Relaxed crystal structures

Ag2CdSnTe2Se2 (C2), relaxed in r2SCAN+rVV10:
{"group": "C2", "cell": {"a": 8.964, "b": 12.232, "c": 6.259, "beta": 134.97}, "sites": [["Ag", "2a", 0, 0, 0], ["Sn", "2a", 0, 0.5092, 0], ["Ag", "2b", 0, 0.7785, 0.5], ["Cd", "2b", 0, 0.27, 0.5], ["Te", "4c", 0.2536, 0.1366, 0.0138], ["Se", "4c", 0.7378, 0.8888, 0.4781]]}

CdAlSbTe (Pmm2), relaxed in r2SCAN+rVV10:
{"group": "Pmm2", "cell": {"a": 4.41, "b": 4.504, "c": 6.389}, "sites": [["Cd", "1a", 0, 0, 0], ["Sb", "1b", 0, 0.5, 0.2459], ["Al", "1d", 0.5, 0.5, 0.4706], ["Te", "1c", 0.5, 0, 0.7124]]}
